Relaxed structures: Fd-3m Gd2Ti2O7(110) on Cmc21 BaZnF4(010)

1 cell of Gd2Ti2O7(110) on 3 of BaZnF4(010), with [1-10] along [10-1]; the film is strained by +1.8% and −1.5% in the plane and +0.0% along its normal. The learned potential PET-MAD placed the film on the substrate, for up to three pairs of terminations. DFT then relaxed up to 6 Å on each side of the interface, with the rest of the substrate held and the rest of the film rigid, and the same atoms of each slab alone.

The interface (18 Ba, 72 F, 24 Gd, 84 O, 24 Ti and 18 Zn atoms), relaxed in r2SCAN+rVV10:
240
Lattice="4.2128 5.7647 0 -8.4256 5.7647 0 0 0 56" pbc="T T F"
F -6.321 4.337 6.538
F -2.108 4.337 6.538
F 2.104 4.337 6.538
F -2.107 1.526 6.966
F -6.319 7.291 6.966
F -2.107 7.291 6.966
Ba -4.216 2.943 7.479
Ba -0.003 2.943 7.479
Ba -4.216 8.707 7.479
Zn -6.32 5.641 7.977
Zn -2.107 5.641 7.977
Zn 2.106 5.641 7.977
F -4.212 5.594 8.232
F 0.001 5.594 8.232
F -4.212 11.359 8.232
F -2.105 3.821 9.063
F 2.108 3.821 9.063
F -2.105 9.586 9.063
F -6.318 6.627 9.726
F -2.105 6.627 9.726
F 2.107 6.627 9.726
F 0.001 2.649 10.466
F -4.212 8.413 10.466
F 0.001 8.413 10.466
Zn -2.106 2.677 10.661
Zn -6.319 8.441 10.661
Zn -2.106 8.441 10.661
Ba -4.213 5.754 11.442
Ba 0 5.754 11.442
Ba -4.213 11.519 11.442
F -2.106 4.236 11.831
F 2.106 4.236 11.831
F -2.106 10.001 11.831
F -2.106 1.475 12.235
F -6.319 7.24 12.235
F -2.106 7.24 12.235
F -4.213 4.358 13.663
F 0 4.358 13.663
F -4.213 10.122 13.663
F 0 1.354 14.067
F -4.213 7.119 14.067
F 0 7.119 14.067
Ba -2.106 2.872 14.456
Ba -6.319 8.636 14.456
Ba -2.106 8.636 14.456
Zn -4.213 5.557 15.249
Zn 0 5.557 15.249
Zn -4.213 11.321 15.249
F -6.319 5.519 15.422
F -2.106 5.519 15.422
F 2.106 5.519 15.422
F -4.213 3.696 16.131
F 0 3.696 16.131
F -4.213 9.46 16.131
F 0 0.813 16.93
F -4.213 6.578 16.93
F 0 6.578 16.93
F -2.106 2.636 17.639
F -6.319 8.401 17.639
F -2.106 8.401 17.639
Zn 0 2.674 17.812
Zn -4.213 8.439 17.812
Zn 0 8.439 17.812
Ba -6.319 5.754 18.605
Ba -2.106 5.754 18.605
Ba 2.106 5.754 18.605
F -4.213 4.236 18.994
F 0 4.236 18.994
F -4.213 10.001 18.994
F 0 1.475 19.398
F -4.213 7.24 19.398
F 0 7.24 19.398
F -6.319 4.358 20.826
F -2.106 4.358 20.826
F 2.106 4.358 20.826
F -6.319 7.119 21.23
F -2.106 7.119 21.23
F 2.106 7.119 21.23
Ba -4.179 2.892 21.5
Ba -4.248 8.662 21.551
Ba 0.006 2.807 21.713
F -0.06 5.424 22.233
Zn -6.319 5.608 22.439
Zn -2.049 5.579 22.403
Zn 1.932 5.556 22.383
F -4.145 5.872 22.504
F -4.183 11.316 22.535
F 2.085 3.853 23.424
F -2.426 3.819 23.511
F -5.586 3.984 23.46
F 1.706 6.695 23.997
F -1.717 6.567 24.111
F -3.631 8.676 24.062
F -6.445 6.563 24.223
F -0.227 2.234 24.657
Zn -1.919 8.442 24.884
Ba -4.07 5.498 25.148
Zn -2.153 2.559 25.183
Ba 3.62 5.101 25.183
F -0.036 8.44 25.528
Zn 1.432 2.17 25.697
F -5.013 7.989 26.006
F -6.404 4.543 26.055
F -1.981 4.211 26.242
F 1.382 4.035 26.33
F -2.487 7.252 26.438
F 2.167 6.92 26.6
Ba -0.187 5.952 26.803
O -7.124 7.023 27.441
O -4.289 10.338 27.742
Ti -6.746 5.257 27.959
Gd -4.009 8.023 27.955
O -4.713 5.723 28.252
O -2.063 9.153 28.426
O -2.483 6.74 29.281
Gd 0.812 2.282 29.525
O 0.567 4.706 29.483
O -1.215 1.545 29.627
Gd 2.979 5.157 29.64
O -5.403 8.613 29.633
O -3.886 3.358 29.665
Ti -3.62 5.225 29.711
O -7.189 5.687 29.715
Ti -1.371 8.211 29.84
O -2.124 4.716 31.028
O -4.627 5.773 31.128
O -0.372 7.086 31.076
Gd -2.412 2.343 31.225
Ti -0.187 5.146 31.154
O -2.314 8.969 31.184
Ti -6.71 5.247 31.562
Gd -4.698 8.154 31.634
O -0.012 3.327 31.73
O 1.643 5.607 31.762
O -6.82 7.089 31.821
O -4.307 10.537 31.777
O -0.945 1.359 33.234
Ti 0.68 2.369 33.246
O -3.417 3.021 33.175
O -5.962 4.752 33.204
Gd -3.218 5.209 33.173
O -0.93 5.667 33.233
Ti 2.786 5.265 33.253
O -3.414 7.393 33.259
Gd -1.294 8.066 33.271
O -5.973 9.097 33.264
O -0.102 3.336 34.678
O 1.604 5.69 34.688
O -6.827 7.13 34.68
O -4.318 10.537 34.684
Gd -2.413 2.349 35.016
Ti -6.625 5.233 35.014
Ti -0.304 5.23 35.017
Gd -4.52 8.115 35.014
O -2.211 4.773 35.347
O -4.716 5.693 35.345
O -0.508 7.127 35.355
O -2.208 9.1 35.353
O -1.347 1.651 36.807
Gd 0.748 2.348 36.808
O -3.848 3.321 36.806
O 0.365 4.761 36.807
Ti -3.465 5.233 36.807
Gd 2.855 5.231 36.808
O -7.295 5.701 36.807
O -3.085 7.146 36.809
Ti -1.36 8.116 36.806
O -5.583 8.815 36.808
O -2.212 4.772 38.267
O -4.715 5.69 38.27
O -0.508 7.129 38.263
O -2.209 9.1 38.261
Gd -2.414 2.351 38.597
Ti -6.623 5.23 38.6
Ti -0.306 5.233 38.597
Gd -4.519 8.114 38.599
O -0.101 3.335 38.936
O 1.603 5.693 38.928
O -6.827 7.127 38.938
O -4.318 10.537 38.93
O -0.979 1.382 40.392
Ti 0.747 2.351 40.389
O -3.477 3.05 40.391
O -5.954 4.761 40.39
Gd -3.464 5.231 40.391
Ti 2.854 5.233 40.389
O -0.976 5.701 40.39
O -3.453 7.415 40.39
Gd -1.359 8.113 40.391
O -5.955 9.085 40.388
O -0.102 3.336 41.844
O -6.827 7.13 41.846
O -4.318 10.537 41.849
O 1.604 5.69 41.853
Gd -2.413 2.349 42.182
Ti -6.625 5.233 42.18
Ti -0.304 5.23 42.183
Gd -4.52 8.115 42.18
O -2.211 4.773 42.513
O -4.716 5.693 42.511
O -0.508 7.127 42.521
O -2.208 9.1 42.519
O -1.283 1.619 43.912
Gd 0.817 2.299 43.915
O -3.829 3.312 43.923
Ti -3.539 5.258 43.936
O -3.026 7.099 43.911
Ti -1.442 8.123 43.946
O 0.357 4.707 43.97
Gd 3.137 5.202 44.023
O -7.267 5.702 43.972
O -5.519 8.78 44.037
O -2.194 4.757 45.377
O -4.681 5.663 45.42
O -0.472 7.096 45.375
O -2.136 9.095 45.413
Gd -2.549 2.381 45.516
Ti -0.387 5.228 45.57
O 1.681 5.761 45.989
O -0.174 3.249 46.057
Ti -6.5 5.144 46.063
Gd -4.624 8.114 46.053
O -4.236 10.476 46.211
O -6.745 7.054 46.264
Ti 2.654 5.245 47.443
O -0.948 5.662 47.421
Ti 0.668 2.491 47.478
O -3.256 2.894 47.471
Gd -3.355 5.179 47.51
O -3.305 7.318 47.529
Gd -1.277 8.046 47.508
O 2.378 3.374 47.565
O -5.666 4.602 47.612
O -0.635 1.117 47.853
O 1.568 5.66 48.897
O -0.045 3.338 48.979
Ti -0.491 5.354 49.133
Gd -2.178 2.228 49.15
O -2.214 4.627 49.465
O -0.419 7.165 49.503

The strained slab of Fd-3m Gd2Ti2O7(110) alone (24 Gd, 84 O and 24 Ti atoms), relaxed in r2SCAN+rVV10:
132
Lattice="4.2128 5.7647 0 -8.4256 5.7647 0 0 0 35.84" pbc="T T F"
O -6.699 7.116 6.958
O -4.26 10.379 6.987
Ti -6.763 5.316 7.345
Gd -4.224 7.94 7.274
O -2.109 9.068 7.527
O -4.703 5.615 7.596
O -2.746 6.88 8.691
O -1.191 1.554 8.896
O 0.668 4.602 8.901
Gd 2.993 5.161 8.948
Gd 0.857 2.265 8.954
O -3.917 3.344 8.964
Ti -1.416 8.237 9.04
O -5.324 8.633 8.959
Ti -3.646 5.216 9.07
O -7.237 5.634 9.063
O -2.12 4.713 10.303
O -0.428 7.048 10.28
O -2.264 9.019 10.446
Gd -2.465 2.327 10.466
Ti -0.156 5.135 10.467
O -4.651 5.724 10.503
Ti -6.691 5.222 10.92
Gd -4.634 8.134 10.954
O -0.043 3.308 11.095
O 1.651 5.66 11.096
O -6.789 7.095 11.109
O -4.296 10.518 11.113
O -3.385 2.99 12.467
O -5.966 4.714 12.541
Gd -3.171 5.184 12.489
O -0.91 5.666 12.546
O -0.89 1.314 12.597
Ti 0.697 2.358 12.565
Ti 2.808 5.252 12.578
O -3.376 7.373 12.578
Gd -1.263 8.044 12.574
O -5.941 9.073 12.573
O -0.082 3.318 14.002
O 1.624 5.672 14.011
O -6.808 7.112 14.004
O -4.298 10.519 14.008
Gd -2.393 2.331 14.34
Ti -6.605 5.215 14.338
Ti -0.284 5.212 14.341
Gd -4.5 8.097 14.338
O -2.191 4.755 14.671
O -4.696 5.675 14.669
O -0.488 7.109 14.679
O -2.188 9.082 14.677
O -1.327 1.633 16.131
Gd 0.768 2.33 16.131
O -3.828 3.303 16.129
O 0.385 4.743 16.131
Ti -3.445 5.215 16.13
Gd 2.875 5.213 16.131
O -7.275 5.683 16.131
O -3.065 7.128 16.133
Ti -1.34 8.098 16.13
O -5.563 8.797 16.131
O -2.192 4.755 17.59
O -4.695 5.672 17.594
O -0.488 7.112 17.587
O -2.188 9.082 17.585
Gd -2.394 2.333 17.921
Ti -6.603 5.213 17.924
Ti -0.286 5.215 17.921
Gd -4.499 8.095 17.923
O -0.081 3.317 18.26
O 1.624 5.675 18.252
O -6.807 7.109 18.262
O -4.298 10.519 18.254
O -0.959 1.364 19.715
Ti 0.767 2.333 19.713
O -3.457 3.032 19.714
O -5.934 4.743 19.713
Gd -3.444 5.213 19.714
Ti 2.874 5.215 19.713
O -0.956 5.683 19.714
O -3.433 7.397 19.713
Gd -1.339 8.095 19.714
O -5.935 9.068 19.712
O -0.082 3.318 21.167
O 1.624 5.672 21.177
O -6.808 7.112 21.17
O -4.298 10.519 21.173
Gd -2.393 2.331 21.505
Ti -6.605 5.215 21.503
Ti -0.284 5.212 21.507
Gd -4.5 8.097 21.504
O -2.191 4.755 21.837
O -4.696 5.675 21.835
O -0.488 7.109 21.845
O -2.188 9.082 21.843
O -1.263 1.601 23.236
Gd 0.837 2.281 23.239
O -3.809 3.294 23.247
O -3.006 7.081 23.235
O 0.377 4.689 23.294
Ti -3.519 5.24 23.26
Gd 3.157 5.184 23.347
O -7.247 5.684 23.296
Ti -1.422 8.105 23.27
O -5.499 8.762 23.36
O -2.174 4.739 24.701
O -4.661 5.645 24.744
O -0.452 7.078 24.699
O -2.116 9.077 24.736
Gd -2.529 2.363 24.839
Ti -0.367 5.21 24.894
O 1.701 5.743 25.313
O -0.154 3.231 25.381
Ti -6.48 5.126 25.387
Gd -4.604 8.096 25.377
O -4.216 10.457 25.535
O -6.725 7.037 25.588
O -0.928 5.644 26.744
Ti 0.688 2.473 26.802
O -3.236 2.876 26.794
Gd -3.335 5.161 26.834
Ti 2.674 5.227 26.767
Gd -1.257 8.028 26.832
O 2.398 3.356 26.889
O -5.646 4.584 26.936
O -3.285 7.3 26.853
O -0.615 1.099 27.177
O 1.588 5.642 28.221
O -0.026 3.32 28.302
Gd -2.158 2.21 28.474
Ti -0.471 5.336 28.456
O -2.194 4.609 28.789
O -0.399 7.147 28.827
